Relaxed structures: Si0.28125Ge0.71875/Si on Si0.875Ge0.125(110)

Each layer is strained to the substrate's lattice, and an alloy is one quasirandom cell.

Bulk Si0.28125Ge0.71875, strained in its (110) plane (23 Ge and 9 Si atoms), relaxed in r2SCAN+rVV10:
32
Lattice="7.7202 0 0 0 10.918 0 0 0 7.9838" pbc="T T T"
Si 7.698 0.039 1.001
Ge 1.922 4.047 1.029
Si 5.798 4.073 1.003
Ge 3.884 5.439 1.003
Ge 7.695 5.473 1.03
Ge 1.892 9.566 1.001
Si 5.825 9.573 1.004
Ge 3.882 10.909 1.004
Si 0.012 1.346 2.966
Ge 3.848 1.343 3.016
Si 1.906 2.694 2.992
Ge 5.816 2.731 2.966
Ge 3.873 6.823 2.987
Si 7.706 6.826 2.993
Ge 1.901 8.192 2.991
Ge 5.82 8.245 2.994
Ge 7.693 0.05 4.987
Ge 1.912 4.046 4.958
Ge 5.806 4.067 4.986
Ge -0.001 5.495 4.957
Ge 3.859 5.458 4.986
Ge 1.943 9.569 4.986
Si 5.781 9.573 4.983
Si 3.887 10.914 4.983
Ge 3.873 1.326 6.963
Si 7.709 1.327 7.014
Ge 1.9 2.705 6.986
Ge 5.822 2.739 7.015
Ge 3.869 6.815 6.993
Ge 7.712 6.813 6.985
Ge 1.926 8.212 6.989
Ge 5.795 8.263 6.985

A superlattice of the two layers (46 Ge and 82 Si atoms), relaxed in r2SCAN:
128
Lattice="7.7202 0 0 0 10.918 0 0 0 31.2882" pbc="T T T"
Ge 3.881 0.002 0.967
Si 7.698 0.032 0.995
Ge 1.922 4.039 1.008
Si 5.797 4.067 0.966
Ge 3.882 5.454 0.967
Ge 7.697 5.485 0.998
Ge 1.893 9.544 0.954
Si 5.823 9.555 0.979
Ge 5.816 2.732 2.942
Si 0.012 1.338 2.958
Ge 3.847 1.333 3
Si 1.905 2.692 2.978
Ge 3.874 6.818 2.971
Si 7.705 6.824 2.976
Ge 1.902 8.194 2.969
Ge 5.818 8.248 2.985
Ge 1.912 4.041 4.946
Ge -0.001 5.495 4.943
Ge 7.692 0.05 4.982
Ge 5.807 4.062 4.97
Ge 3.859 5.455 4.973
Ge 1.942 9.568 4.972
Si 5.78 9.571 4.976
Si 3.888 10.913 4.974
Ge 3.872 1.325 6.956
Si 7.709 1.325 7.009
Ge 1.899 2.704 6.979
Ge 5.823 2.739 7.006
Ge 3.87 6.811 6.985
Ge 7.711 6.81 6.977
Ge 1.926 8.211 6.98
Ge 5.795 8.261 6.978
Si 7.697 0.037 8.977
Ge 1.922 4.044 9.009
Si 5.799 4.07 8.981
Ge 3.885 5.438 8.983
Ge 7.695 5.472 9.01
Ge 1.892 9.564 8.982
Si 5.826 9.571 8.98
Ge 3.883 10.908 8.985
Si 0.011 1.341 10.941
Ge 5.818 2.731 10.947
Ge 3.848 1.34 11.002
Si 1.904 2.69 10.971
Ge 3.875 6.822 10.971
Si 7.705 6.823 10.977
Ge 1.899 8.19 10.977
Ge 5.821 8.247 10.972
Ge 1.912 4.039 12.936
Ge 0.003 5.499 12.948
Ge 7.695 0.053 12.965
Ge 5.807 4.063 12.973
Ge 3.856 5.455 12.971
Ge 1.942 9.562 12.98
Si 5.781 9.571 12.963
Si 3.885 10.912 12.972
Ge 3.864 1.305 14.97
Si 7.718 1.331 14.99
Ge 1.907 2.727 14.988
Ge 5.815 2.732 15.006
Ge 3.863 6.795 14.995
Ge 7.717 6.806 14.992
Ge 1.933 8.229 15.008
Ge 5.787 8.25 14.958
Si 7.719 0.003 16.931
Si 1.93 4.104 16.947
Si 5.792 9.573 16.95
Si 5.791 4.103 16.962
Si 3.863 5.44 16.958
Si 7.718 5.444 16.955
Si 1.928 9.578 16.97
Si 3.861 10.904 16.961
Si 0.001 1.375 18.845
Si 5.793 8.182 18.846
Si 3.86 1.376 18.854
Si 1.93 2.728 18.853
Si 5.791 2.725 18.862
Si 0.001 6.828 18.854
Si 3.86 6.831 18.853
Si 1.928 8.184 18.858
Si 1.93 4.101 20.765
Si 5.79 4.101 20.769
Si 0 5.458 20.766
Si 3.86 5.46 20.766
Si 1.93 9.558 20.767
Si 5.79 9.557 20.759
Si 0.001 10.916 20.758
Si 3.86 10.916 20.762
Si 0 1.368 22.675
Si 3.861 1.369 22.676
Si 1.93 2.727 22.677
Si 5.79 2.728 22.68
Si 0 6.83 22.678
Si 3.86 6.83 22.679
Si 1.93 8.188 22.679
Si 5.791 8.189 22.677
Si 0 0.001 24.594
Si 3.86 -0.001 24.589
Si 1.93 4.099 24.591
Si 5.791 4.099 24.593
Si 0 5.458 24.591
Si 3.86 5.457 24.59
Si 1.93 9.56 24.589
Si 5.79 9.559 24.594
Si 0.001 1.371 26.511
Si 3.86 1.37 26.502
Si 1.931 2.731 26.508
Si 5.789 2.727 26.506
Si 0.001 6.83 26.503
Si 3.859 6.828 26.502
Si 1.931 8.189 26.499
Si 5.789 8.186 26.508
Si 3.862 -0.001 28.414
Si 1.93 4.102 28.424
Si 5.79 4.102 28.415
Si 3.863 5.46 28.417
Si 7.717 5.454 28.412
Si 1.931 9.562 28.409
Si 5.789 9.56 28.421
Si 7.718 10.912 28.424
Si 3.867 1.387 30.311
Si 7.712 1.363 30.34
Si 1.923 2.705 30.317
Si 5.797 2.731 30.326
Si 3.866 6.846 30.315
Si 7.715 6.834 30.31
Si 1.923 8.168 30.298
Si 5.798 8.198 30.341
